Relaxed structures: LaH2Cl

One point defect at a time was put into a sheet of LaH2Cl: H vacancy (6-fold site); La vacancy; Cl vacancy. The perfect cell has 72 atoms. Its lattice was held, and the atoms relaxed.

A sheet of LaH2Cl, relaxed in r2SCAN:
72
Lattice="12.0435 0 0 -6.0218 10.43 0 0 0 20.147" pbc="T T F"
Cl 2.007 1.159 6.519
Cl 6.022 1.159 6.519
Cl 10.036 1.159 6.519
Cl 0 4.636 6.519
Cl 4.015 4.636 6.519
Cl 8.029 4.636 6.519
Cl -2.007 8.112 6.519
Cl 2.007 8.112 6.519
Cl 6.022 8.112 6.519
La 0 0 8.32
La 4.015 0 8.32
La 8.029 0 8.32
La -2.007 3.477 8.32
La 2.007 3.477 8.32
La 6.022 3.477 8.32
La -4.015 6.953 8.32
La 0 6.953 8.32
La 4.015 6.953 8.32
H 0 2.318 8.568
H 4.015 2.318 8.568
H 8.029 2.318 8.568
H -2.007 5.794 8.568
H 2.007 5.794 8.568
H 6.022 5.794 8.568
H -4.015 9.271 8.568
H 0 9.271 8.568
H 4.015 9.271 8.568
H 2.007 1.159 9.418
H 6.022 1.159 9.418
H 10.036 1.159 9.418
H 0 4.636 9.418
H 4.015 4.636 9.418
H 8.029 4.636 9.418
H -2.007 8.112 9.418
H 2.007 8.112 9.418
H 6.022 8.112 9.418
H 0 0 10.729
H 4.015 0 10.729
H 8.029 0 10.729
H -2.007 3.477 10.729
H 2.007 3.477 10.729
H 6.022 3.477 10.729
H -4.015 6.953 10.729
H 0 6.953 10.729
H 4.015 6.953 10.729
H 0 2.318 11.579
H 4.015 2.318 11.579
H 8.029 2.318 11.579
H -2.007 5.794 11.579
H 2.007 5.794 11.579
H 6.022 5.794 11.579
H -4.015 9.271 11.579
H 0 9.271 11.579
H 4.015 9.271 11.579
La 2.007 1.159 11.827
La 6.022 1.159 11.827
La 10.036 1.159 11.827
La 0 4.636 11.827
La 4.015 4.636 11.827
La 8.029 4.636 11.827
La -2.007 8.112 11.827
La 2.007 8.112 11.827
La 6.022 8.112 11.827
Cl 0 0 13.628
Cl 4.015 0 13.628
Cl 8.029 0 13.628
Cl -2.007 3.477 13.628
Cl 2.007 3.477 13.628
Cl 6.022 3.477 13.628
Cl -4.015 6.953 13.628
Cl 0 6.953 13.628
Cl 4.015 6.953 13.628

A sheet of LaH2Cl, relaxed in PBEsol:
72
Lattice="11.9014 0 0 -5.9507 10.3069 0 0 0 20.147" pbc="T T F"
Cl 1.984 1.145 6.578
Cl 5.951 1.145 6.578
Cl 9.918 1.145 6.578
Cl 0 4.581 6.578
Cl 3.967 4.581 6.578
Cl 7.934 4.581 6.578
Cl -1.984 8.017 6.578
Cl 1.984 8.017 6.578
Cl 5.951 8.017 6.578
La 0 0 8.347
La 3.967 0 8.347
La 7.934 0 8.347
La -1.984 3.436 8.347
La 1.984 3.436 8.347
La 5.951 3.436 8.347
La -3.967 6.871 8.347
La 0 6.871 8.347
La 3.967 6.871 8.347
H 0 2.29 8.627
H 3.967 2.29 8.627
H 7.934 2.29 8.627
H -1.984 5.726 8.627
H 1.984 5.726 8.627
H 5.951 5.726 8.627
H -3.967 9.162 8.627
H 0 9.162 8.627
H 3.967 9.162 8.627
H 1.984 1.145 9.411
H 5.951 1.145 9.411
H 9.918 1.145 9.411
H 0 4.581 9.411
H 3.967 4.581 9.411
H 7.934 4.581 9.411
H -1.984 8.017 9.411
H 1.984 8.017 9.411
H 5.951 8.017 9.411
H 0 0 10.736
H 3.967 0 10.736
H 7.934 0 10.736
H -1.984 3.436 10.736
H 1.984 3.436 10.736
H 5.951 3.436 10.736
H -3.967 6.871 10.736
H 0 6.871 10.736
H 3.967 6.871 10.736
H 0 2.29 11.52
H 3.967 2.29 11.52
H 7.934 2.29 11.52
H -1.984 5.726 11.52
H 1.984 5.726 11.52
H 5.951 5.726 11.52
H -3.967 9.162 11.52
H 0 9.162 11.52
H 3.967 9.162 11.52
La 1.984 1.145 11.8
La 5.951 1.145 11.8
La 9.918 1.145 11.8
La 0 4.581 11.8
La 3.967 4.581 11.8
La 7.934 4.581 11.8
La -1.984 8.017 11.8
La 1.984 8.017 11.8
La 5.951 8.017 11.8
Cl 0 0 13.569
Cl 3.967 0 13.569
Cl 7.934 0 13.569
Cl -1.984 3.436 13.569
Cl 1.984 3.436 13.569
Cl 5.951 3.436 13.569
Cl -3.967 6.871 13.569
Cl 0 6.871 13.569
Cl 3.967 6.871 13.569

A sheet of LaH2Cl, relaxed in r2SCAN+D3(BJ):
72
Lattice="11.9954 0 0 -5.9977 10.3883 0 0 0 20.147" pbc="T T F"
Cl 1.999 1.154 6.523
Cl 5.998 1.154 6.523
Cl 9.996 1.154 6.523
Cl 0 4.617 6.523
Cl 3.998 4.617 6.523
Cl 7.997 4.617 6.523
Cl -1.999 8.08 6.523
Cl 1.999 8.08 6.523
Cl 5.998 8.08 6.523
La 0 0 8.327
La 3.998 0 8.327
La 7.997 0 8.327
La -1.999 3.463 8.327
La 1.999 3.463 8.327
La 5.998 3.463 8.327
La -3.998 6.926 8.327
La 0 6.926 8.327
La 3.998 6.926 8.327
H 0 2.309 8.583
H 3.998 2.309 8.583
H 7.997 2.309 8.583
H -1.999 5.771 8.583
H 1.999 5.771 8.583
H 5.998 5.771 8.583
H -3.998 9.234 8.583
H 0 9.234 8.583
H 3.998 9.234 8.583
H 1.999 1.154 9.418
H 5.998 1.154 9.418
H 9.996 1.154 9.418
H 0 4.617 9.418
H 3.998 4.617 9.418
H 7.997 4.617 9.418
H -1.999 8.08 9.418
H 1.999 8.08 9.418
H 5.998 8.08 9.418
H 0 0 10.729
H 3.998 0 10.729
H 7.997 0 10.729
H -1.999 3.463 10.729
H 1.999 3.463 10.729
H 5.998 3.463 10.729
H -3.998 6.926 10.729
H 0 6.926 10.729
H 3.998 6.926 10.729
H 0 2.309 11.564
H 3.998 2.309 11.564
H 7.997 2.309 11.564
H -1.999 5.771 11.564
H 1.999 5.771 11.564
H 5.998 5.771 11.564
H -3.998 9.234 11.564
H 0 9.234 11.564
H 3.998 9.234 11.564
La 1.999 1.154 11.82
La 5.998 1.154 11.82
La 9.996 1.154 11.82
La 0 4.617 11.82
La 3.998 4.617 11.82
La 7.997 4.617 11.82
La -1.999 8.08 11.82
La 1.999 8.08 11.82
La 5.998 8.08 11.82
Cl 0 0 13.624
Cl 3.998 0 13.624
Cl 7.997 0 13.624
Cl -1.999 3.463 13.624
Cl 1.999 3.463 13.624
Cl 5.998 3.463 13.624
Cl -3.998 6.926 13.624
Cl 0 6.926 13.624
Cl 3.998 6.926 13.624

A neutral H vacancy (6-fold site) in a sheet of LaH2Cl, 72-atom cell, spin-polarized, relaxed in r2SCAN:
71
Lattice="12.0435 0 0 -6.0218 10.43 0 0 0 20.147" pbc="T T F"
Cl 2.008 1.158 6.517
Cl 6.022 1.164 6.518
Cl 10.035 1.158 6.517
Cl 0 4.637 6.517
Cl 4.017 4.637 6.528
Cl 8.026 4.637 6.528
Cl -2.012 8.11 6.518
Cl 2.012 8.11 6.518
Cl 6.022 8.109 6.528
La 0 0.007 8.324
La 4.014 0 8.314
La 8.029 0 8.314
La -2.001 3.473 8.324
La 2.001 3.473 8.324
La 6.022 3.476 8.327
La -4.014 6.953 8.327
La 0 6.953 8.314
La 4.014 6.953 8.327
H 0 2.318 8.568
H 4.014 2.317 8.568
H 8.029 2.317 8.568
H -2.006 5.795 8.568
H 2.006 5.795 8.568
H 6.022 5.794 8.583
H -4.014 9.272 8.568
H 0 9.271 8.561
H 4.014 9.272 8.568
H 2.019 1.152 9.411
H 6.022 1.158 9.42
H 10.024 1.152 9.411
H 0 4.649 9.411
H 4.01 4.633 9.43
H 8.033 4.633 9.43
H -2.007 8.113 9.42
H 2.007 8.113 9.42
H 6.022 8.117 9.43
H 4.004 0.006 10.731
H 8.04 0.006 10.731
H 0 0.06 10.729
H -1.955 3.447 10.729
H 1.955 3.447 10.729
H 6.022 3.482 10.738
H 0 6.941 10.731
H 4.019 6.951 10.738
H 8.025 6.951 10.738
H 4.018 2.322 11.572
H 8.026 2.322 11.572
H -2.013 5.795 11.572
H 2.013 5.795 11.572
H 6.022 5.794 11.597
H -4.017 9.266 11.572
H 0 9.271 11.57
H 4.017 9.266 11.572
La 2.018 1.153 11.809
La 6.022 1.159 11.827
La 10.026 1.153 11.809
La 0 4.648 11.809
La 4.015 4.636 11.834
La 8.028 4.636 11.834
La -2.007 8.112 11.827
La 2.007 8.112 11.827
La 6.022 8.112 11.834
Cl 0 0.031 13.611
Cl 4.014 0 13.629
Cl 8.03 0 13.629
Cl -1.981 3.461 13.611
Cl 1.981 3.461 13.611
Cl 6.022 3.473 13.634
Cl -4.011 6.955 13.634
Cl 0 6.953 13.629
Cl 4.011 6.955 13.634

A neutral H vacancy (6-fold site) in a sheet of LaH2Cl, 72-atom cell, spin-polarized, relaxed in PBEsol:
71
Lattice="11.9014 0 0 -5.9507 10.3069 0 0 0 20.147" pbc="T T F"
Cl 1.987 1.143 6.575
Cl 9.914 1.143 6.575
Cl 5.951 1.152 6.575
Cl 0 4.585 6.575
Cl 3.967 4.581 6.585
Cl 7.934 4.581 6.585
Cl -1.99 8.013 6.575
Cl 1.99 8.013 6.575
Cl 5.951 8.016 6.585
La 3.967 0 8.338
La 7.934 0 8.338
La 0 6.872 8.338
La 0 0.008 8.351
La -1.976 3.431 8.351
La 1.976 3.431 8.351
La 5.951 3.436 8.351
La -3.967 6.871 8.351
La 3.967 6.871 8.351
H 0 2.29 8.626
H 3.966 2.288 8.634
H 7.935 2.288 8.634
H -1.981 5.726 8.634
H 1.981 5.726 8.634
H 5.951 5.726 8.629
H -3.966 9.164 8.634
H 0 9.162 8.611
H 3.966 9.164 8.634
H 1.995 1.139 9.407
H 5.951 1.14 9.412
H 9.907 1.139 9.407
H 0 4.594 9.407
H 3.969 4.582 9.42
H 7.932 4.582 9.42
H -1.979 8.019 9.412
H 1.979 8.019 9.412
H 5.951 8.014 9.42
H 0 0.042 10.735
H 3.951 0.01 10.739
H 7.951 0.01 10.739
H -1.947 3.414 10.735
H 1.947 3.414 10.735
H 5.951 3.435 10.743
H -3.967 6.872 10.743
H 0 6.852 10.739
H 3.967 6.872 10.743
H 3.971 2.293 11.517
H 7.93 2.293 11.517
H -1.988 5.728 11.517
H 1.988 5.728 11.517
H 5.951 5.726 11.523
H -3.967 9.157 11.517
H 0 9.162 11.5
H 3.967 9.157 11.517
La 1.999 1.136 11.778
La 5.951 1.146 11.799
La 9.902 1.136 11.778
La 0 4.599 11.778
La 3.967 4.581 11.803
La 7.935 4.581 11.803
La -1.984 8.016 11.799
La 1.984 8.016 11.799
La 5.951 8.017 11.803
Cl 0 0.036 13.548
Cl -1.953 3.418 13.548
Cl 1.953 3.418 13.548
Cl 3.965 0.001 13.57
Cl 7.937 0.001 13.57
Cl 5.951 3.434 13.573
Cl -3.965 6.872 13.573
Cl 0 6.868 13.57
Cl 3.965 6.872 13.573

A neutral H vacancy (6-fold site) in a sheet of LaH2Cl, 72-atom cell, spin-polarized, relaxed in r2SCAN+D3(BJ):
71
Lattice="11.9954 0 0 -5.9977 10.3883 0 0 0 20.147" pbc="T T F"
Cl 1.999 1.154 6.521
Cl 5.998 1.159 6.521
Cl 9.996 1.154 6.521
Cl 0 4.617 6.521
Cl 4.001 4.619 6.531
Cl 7.994 4.619 6.531
Cl -2.003 8.078 6.521
Cl 2.003 8.078 6.521
Cl 5.998 8.077 6.531
La 0 0.006 8.331
La 3.998 0 8.32
La 7.997 0 8.32
La -1.994 3.46 8.331
La 1.994 3.46 8.331
La 5.998 3.462 8.332
La -3.998 6.926 8.332
La 0 6.925 8.32
La 3.998 6.926 8.332
H 0 2.309 8.589
H 3.998 2.307 8.581
H 7.997 2.307 8.581
H -1.998 5.772 8.581
H 1.998 5.772 8.581
H 5.998 5.771 8.598
H -3.998 9.235 8.581
H 0 9.234 8.577
H 3.998 9.235 8.581
H 2.011 1.147 9.412
H 9.984 1.147 9.412
H 5.998 1.154 9.42
H 0 4.631 9.412
H 3.994 4.614 9.429
H 8.002 4.614 9.429
H -1.999 8.08 9.42
H 1.999 8.08 9.42
H 5.998 8.086 9.429
H 3.989 0.006 10.731
H 8.007 0.006 10.731
H 0 0.06 10.729
H -1.947 3.433 10.729
H 1.947 3.433 10.729
H 5.998 3.468 10.737
H 0 6.914 10.731
H 4.003 6.923 10.737
H 7.992 6.923 10.737
H 4.001 2.313 11.556
H 7.995 2.313 11.556
H -2.004 5.771 11.556
H 2.004 5.771 11.556
H 5.998 5.771 11.583
H -4.001 9.23 11.556
H 0 9.234 11.557
H 4.001 9.23 11.556
La 2.008 1.149 11.804
La 9.988 1.149 11.804
La 5.998 1.154 11.82
La 0 4.627 11.804
La 3.999 4.617 11.827
La 7.996 4.617 11.827
La -1.999 8.08 11.82
La 1.999 8.08 11.82
La 5.998 8.079 11.827
Cl 0 0.028 13.608
Cl 3.997 0.001 13.625
Cl 7.999 0.001 13.625
Cl -1.975 3.449 13.608
Cl 1.975 3.449 13.608
Cl 5.998 3.459 13.63
Cl -3.995 6.928 13.63
Cl 0 6.924 13.625
Cl 3.995 6.928 13.63

A neutral La vacancy in a sheet of LaH2Cl, 72-atom cell, spin-polarized, relaxed in r2SCAN (doubtful: the cell's symmetry or starting geometry may have kept it from a lower structure):
71
Lattice="12.0435 0 0 -6.0218 10.43 0 0 0 20.147" pbc="T T F"
Cl 6.022 1.134 6.419
Cl 3.993 4.648 6.419
Cl 8.05 4.648 6.419
Cl 2.095 1.209 6.523
Cl 9.949 1.209 6.523
Cl 6.022 8.011 6.523
Cl 0 4.501 6.554
Cl -2.124 8.179 6.554
Cl 2.124 8.179 6.554
La 6.022 3.477 8.201
La 0 6.953 8.184
La 4.017 0.125 8.261
La 8.026 0.125 8.261
La 2.117 3.417 8.261
La 9.927 3.417 8.261
La 4.121 6.888 8.261
La 7.922 6.888 8.261
H 4.097 2.365 8.426
H 7.946 2.365 8.426
H 6.022 5.699 8.426
H -1.976 5.813 8.68
H 1.976 5.813 8.68
H 0 9.235 8.68
H 6.022 1.186 9.307
H 0 4.473 9.349
H 4.038 4.622 9.307
H 8.006 4.622 9.307
H -2.148 8.194 9.349
H 2.148 8.194 9.349
H 2.336 1.349 9.448
H 9.708 1.349 9.448
H 6.022 7.733 9.448
H 0 3.577 9.471
H -2.924 8.642 9.471
H 2.924 8.642 9.471
H 6.022 3.477 10.63
H 0 6.953 10.587
H -1.996 3.577 10.662
H 1.996 3.577 10.662
H -3.922 6.913 10.662
H 3.922 6.913 10.662
H -1.926 10.37 10.662
H 1.926 10.37 10.662
H 0 0 10.804
H 4.007 2.314 11.46
H 8.036 2.314 11.46
H 6.022 5.803 11.46
H 0 2.352 11.564
H -3.985 9.254 11.564
H 3.985 9.254 11.564
H -1.993 5.803 11.68
H 1.993 5.803 11.68
H 0 9.254 11.68
La 1.976 1.141 11.754
La 10.067 1.141 11.754
La 6.022 1.152 11.762
La 0 4.63 11.848
La 4.009 4.639 11.762
La 8.035 4.639 11.762
La -2.012 8.115 11.848
La 2.012 8.115 11.848
La 6.022 8.148 11.754
Cl 6.022 3.477 13.546
Cl 0 0 13.627
Cl 4.004 0.038 13.583
Cl 8.04 0.038 13.583
Cl 2.035 3.448 13.583
Cl 10.009 3.448 13.583
Cl 4.053 6.944 13.583
Cl 7.99 6.944 13.583
Cl 0 6.953 13.635

A neutral La vacancy in a sheet of LaH2Cl, 72-atom cell, spin-polarized, relaxed in PBEsol (doubtful: the cell's symmetry or starting geometry may have kept it from a lower structure):
71
Lattice="11.9014 0 0 -5.9507 10.3069 0 0 0 20.147" pbc="T T F"
Cl 5.951 1.118 6.488
Cl 3.944 4.594 6.488
Cl 7.958 4.594 6.488
Cl 2.089 1.206 6.563
Cl 9.812 1.206 6.563
Cl 0 4.469 6.609
Cl 5.951 7.895 6.563
Cl -2.08 8.072 6.609
Cl 2.08 8.072 6.609
La 5.951 3.436 8.234
La 0 6.871 8.234
La 3.967 0.111 8.292
La 7.935 0.111 8.292
La 2.079 3.38 8.292
La 9.822 3.38 8.292
La 4.063 6.816 8.292
La 7.838 6.816 8.292
H 4.042 2.334 8.49
H 7.859 2.334 8.49
H 5.951 5.64 8.49
H -1.952 5.744 8.783
H 1.952 5.744 8.783
H 0 9.126 8.783
H 5.951 1.167 9.309
H 3.986 4.57 9.309
H 7.916 4.57 9.309
H 2.322 1.34 9.443
H 9.58 1.34 9.443
H 0 4.427 9.356
H 5.951 7.626 9.443
H -2.117 8.094 9.356
H 2.117 8.094 9.356
H 0 3.491 9.546
H -2.927 8.561 9.546
H 2.927 8.561 9.546
H 5.951 3.436 10.639
H 0 6.871 10.603
H -1.976 3.514 10.667
H 1.976 3.514 10.667
H -3.896 6.839 10.667
H 3.896 6.839 10.667
H -1.919 10.261 10.667
H 1.919 10.261 10.667
H 0 0 10.781
H 3.96 2.286 11.394
H 7.941 2.286 11.394
H 5.951 5.734 11.394
H 0 2.323 11.472
H -3.939 9.145 11.472
H 3.939 9.145 11.472
H -1.976 5.73 11.628
H 1.976 5.73 11.628
H 0 9.153 11.628
La 1.956 1.129 11.723
La 5.951 1.141 11.736
La 9.945 1.129 11.723
La 3.964 4.583 11.736
La 7.938 4.583 11.736
La 5.951 8.048 11.723
La 0 4.576 11.8
La -1.988 8.019 11.8
La 1.988 8.019 11.8
Cl 3.953 0.034 13.517
Cl 7.948 0.034 13.517
Cl 2.006 3.407 13.517
Cl 5.951 3.436 13.492
Cl 9.895 3.407 13.517
Cl 4.003 6.866 13.517
Cl 7.898 6.866 13.517
Cl 0 0 13.558
Cl 0 6.871 13.562

A neutral La vacancy in a sheet of LaH2Cl, 72-atom cell, spin-polarized, relaxed in r2SCAN+D3(BJ) (doubtful: the cell's symmetry or starting geometry may have kept it from a lower structure):
71
Lattice="11.9954 0 0 -5.9977 10.3883 0 0 0 20.147" pbc="T T F"
Cl 5.998 1.126 6.424
Cl 3.974 4.631 6.424
Cl 8.021 4.631 6.424
Cl 2.064 1.192 6.537
Cl 9.931 1.192 6.537
Cl 5.998 8.005 6.537
Cl 0 4.488 6.555
Cl -2.111 8.144 6.555
Cl 2.111 8.144 6.555
La 5.998 3.463 8.205
La 0 6.926 8.193
La 3.997 0.12 8.267
La 7.998 0.12 8.267
La 2.103 3.401 8.267
La 9.893 3.401 8.267
La 4.103 6.867 8.267
La 7.892 6.867 8.267
H 4.078 2.354 8.436
H 7.917 2.354 8.436
H 5.998 5.68 8.436
H -1.967 5.79 8.7
H 1.967 5.79 8.7
H 0 9.197 8.7
H 5.998 1.18 9.307
H 4.021 4.604 9.307
H 7.975 4.604 9.307
H 2.322 1.341 9.449
H 9.674 1.341 9.449
H 0 4.456 9.353
H 5.998 7.707 9.449
H -2.138 8.16 9.353
H 2.138 8.16 9.353
H 0 3.557 9.481
H -2.917 8.61 9.481
H 2.917 8.61 9.481
H 5.998 3.463 10.628
H 0 6.926 10.589
H -1.988 3.56 10.661
H 1.988 3.56 10.661
H -3.909 6.887 10.661
H 3.909 6.887 10.661
H -1.921 10.33 10.661
H 1.921 10.33 10.661
H 0 0 10.794
H 3.991 2.304 11.443
H 8.004 2.304 11.443
H 5.998 5.78 11.443
H 0 2.343 11.547
H -3.968 9.217 11.547
H 3.968 9.217 11.547
La 1.969 1.137 11.747
La 10.026 1.137 11.747
H -1.985 5.78 11.669
H 1.985 5.78 11.669
La 5.998 8.115 11.747
H 0 9.218 11.669
La 5.998 1.148 11.754
La 0 4.612 11.843
La 3.993 4.62 11.754
La 8.002 4.62 11.754
La -2.004 8.082 11.843
La 2.004 8.082 11.843
Cl 5.998 3.463 13.541
Cl 0 0 13.621
Cl 3.988 0.039 13.578
Cl 8.007 0.039 13.578
Cl 2.028 3.434 13.578
Cl 9.967 3.434 13.578
Cl 0 6.926 13.633
Cl 4.038 6.915 13.578
Cl 7.958 6.915 13.578

A neutral Cl vacancy in a sheet of LaH2Cl, 72-atom cell, spin-polarized, relaxed in r2SCAN:
71
Lattice="12.0435 0 0 -6.0218 10.43 0 0 0 20.147" pbc="T T F"
Cl 2.004 1.157 6.513
Cl 6.022 1.158 6.514
Cl 10.039 1.157 6.513
Cl 0 4.638 6.517
Cl 4.014 4.636 6.514
Cl 8.03 4.636 6.514
Cl -2.005 8.111 6.517
Cl 2.005 8.111 6.517
Cl 6.022 8.115 6.513
La 0 0 8.313
La 4.015 -0.001 8.315
La 8.028 -0.001 8.315
La -2.007 3.478 8.315
La 2.007 3.478 8.315
La 6.022 3.477 8.315
La -4.013 6.953 8.315
La 0 6.953 8.326
La 4.013 6.953 8.315
H 0 2.316 8.576
H 4.015 2.318 8.559
H 8.029 2.318 8.559
H -2.008 5.794 8.568
H 2.008 5.794 8.568
H 6.022 5.794 8.559
H -4.016 9.272 8.576
H 0 9.272 8.568
H 4.016 9.272 8.576
H 2.012 1.162 9.402
H 6.022 1.158 9.414
H 10.032 1.162 9.402
H 0 4.64 9.418
H 4.014 4.636 9.414
H 8.03 4.636 9.414
H -2.003 8.11 9.418
H 2.003 8.11 9.418
H 6.022 8.107 9.402
H -1.996 3.478 10.721
H 1.996 3.478 10.721
H 6.022 3.477 10.725
H -4.008 6.963 10.721
H 0 6.953 10.735
H 4.008 6.963 10.721
H -2.012 10.419 10.721
H 2.012 10.419 10.721
H 0 0 10.793
H 0 2.312 11.649
H 4.024 2.323 11.566
H 8.019 2.323 11.566
H -2.008 5.794 11.592
H 2.008 5.794 11.592
H 6.022 5.783 11.566
H -4.02 9.274 11.649
H 0 9.273 11.592
H 4.02 9.274 11.649
La 2.009 1.16 11.791
La 6.022 1.163 11.823
La 10.035 1.16 11.791
La 0 4.631 11.832
La 4.018 4.633 11.823
La 8.025 4.633 11.823
La -2.011 8.114 11.832
La 2.011 8.114 11.832
La 6.022 8.111 11.791
Cl 3.999 0.016 13.626
Cl 8.044 0.016 13.626
Cl 2.013 3.456 13.626
Cl 6.022 3.477 13.627
Cl 10.03 3.456 13.626
Cl 0 6.953 13.634
Cl 4.036 6.959 13.626
Cl 8.008 6.959 13.626

A neutral Cl vacancy in a sheet of LaH2Cl, 72-atom cell, spin-polarized, relaxed in PBEsol:
71
Lattice="11.9014 0 0 -5.9507 10.3069 0 0 0 20.147" pbc="T T F"
Cl 1.975 1.14 6.573
Cl 5.951 1.144 6.57
Cl 9.926 1.14 6.573
Cl 0 4.584 6.573
Cl 3.966 4.582 6.57
Cl 7.935 4.582 6.57
Cl -1.981 8.015 6.573
Cl 1.981 8.015 6.573
Cl 5.951 8.026 6.573
La 0 0 8.348
La -1.982 3.436 8.339
La 1.982 3.436 8.339
La 5.951 3.436 8.337
La -3.966 6.872 8.339
La 3.966 6.872 8.339
La -1.983 10.306 8.339
La 1.983 10.306 8.339
La 0 6.871 8.35
H 0 2.288 8.641
H 3.967 2.29 8.616
H 7.934 2.29 8.616
H -1.985 5.726 8.628
H 1.985 5.726 8.628
H 5.951 5.726 8.616
H -3.969 9.163 8.641
H 0 9.163 8.628
H 3.969 9.163 8.641
H 1.992 1.15 9.395
H 5.951 1.145 9.403
H 9.91 1.15 9.395
H 0 4.586 9.41
H 3.967 4.581 9.403
H 7.934 4.581 9.403
H -1.979 8.014 9.41
H 1.979 8.014 9.41
H 5.951 8.007 9.395
H -1.975 3.437 10.726
H 1.975 3.437 10.726
H 5.951 3.436 10.729
H -3.962 6.879 10.726
H 0 6.871 10.741
H 3.962 6.879 10.726
H -1.987 10.299 10.726
H 1.987 10.299 10.726
H 0 0 10.84
H 3.979 2.297 11.506
H 7.923 2.297 11.506
H -1.984 5.726 11.533
H 1.984 5.726 11.533
H 5.951 5.713 11.506
H 0 9.162 11.533
H 0 2.282 11.593
H -3.974 9.166 11.593
H 3.974 9.166 11.593
La 5.951 1.149 11.793
La 1.993 1.151 11.759
La 9.908 1.151 11.759
La 0 4.575 11.803
La 3.971 4.579 11.793
La 7.931 4.579 11.793
La -1.988 8.019 11.803
La 1.988 8.019 11.803
La 5.951 8.005 11.759
Cl 3.95 0.018 13.563
Cl 7.952 0.018 13.563
Cl 1.991 3.411 13.563
Cl 5.951 3.436 13.565
Cl 9.911 3.411 13.563
Cl 0 6.871 13.572
Cl 3.992 6.877 13.563
Cl 7.91 6.877 13.563

A neutral Cl vacancy in a sheet of LaH2Cl, 72-atom cell, spin-polarized, relaxed in r2SCAN+D3(BJ):
71
Lattice="11.9954 0 0 -5.9977 10.3883 0 0 0 20.147" pbc="T T F"
Cl 1.996 1.153 6.517
Cl 5.998 1.153 6.517
Cl 9.999 1.153 6.517
Cl 0 4.619 6.52
Cl 3.998 4.617 6.517
Cl 7.998 4.617 6.517
Cl -1.998 8.079 6.52
Cl 1.998 8.079 6.52
Cl 5.998 8.083 6.517
La 0 0 8.32
La 3.999 -0.001 8.321
La 7.996 -0.001 8.321
La -1.999 3.464 8.321
La 1.999 3.464 8.321
La 5.998 3.463 8.32
La -3.997 6.925 8.321
La 0 6.926 8.331
La 3.997 6.925 8.321
H 0 2.307 8.591
H 3.999 2.309 8.573
H 7.997 2.309 8.573
H -2 5.771 8.582
H 2 5.771 8.582
H 5.998 5.771 8.573
H -4 9.235 8.591
H 0 9.235 8.582
H 4 9.235 8.591
H 2.004 1.157 9.404
H 5.998 1.154 9.414
H 9.991 1.157 9.404
H 0 4.622 9.418
H 3.998 4.617 9.414
H 7.997 4.617 9.414
H -1.995 8.078 9.418
H 1.995 8.078 9.418
H 5.998 8.074 9.404
H -1.988 3.464 10.721
H 1.988 3.464 10.721
H 5.998 3.463 10.724
H -3.992 6.935 10.721
H 0 6.926 10.734
H 3.992 6.935 10.721
H -2.004 10.378 10.721
H 2.004 10.378 10.721
H 0 0 10.791
H 0 2.304 11.633
H 4.007 2.314 11.552
H 7.988 2.314 11.552
H -2 5.771 11.577
H 2 5.771 11.577
H 5.998 5.761 11.552
H -4.003 9.236 11.633
H 0 9.235 11.577
H 4.003 9.236 11.633
La 1.999 1.154 11.787
La 5.998 1.158 11.816
La 9.996 1.154 11.787
La 0 4.613 11.825
La 4.002 4.615 11.816
La 7.993 4.615 11.816
La -2.003 8.082 11.825
La 2.003 8.082 11.825
La 5.998 8.08 11.787
Cl 3.984 0.015 13.622
Cl 8.012 0.015 13.622
Cl 2.005 3.442 13.622
Cl 9.991 3.442 13.622
Cl 5.998 3.463 13.623
Cl 0 6.926 13.63
Cl 4.019 6.931 13.622
Cl 7.977 6.931 13.622
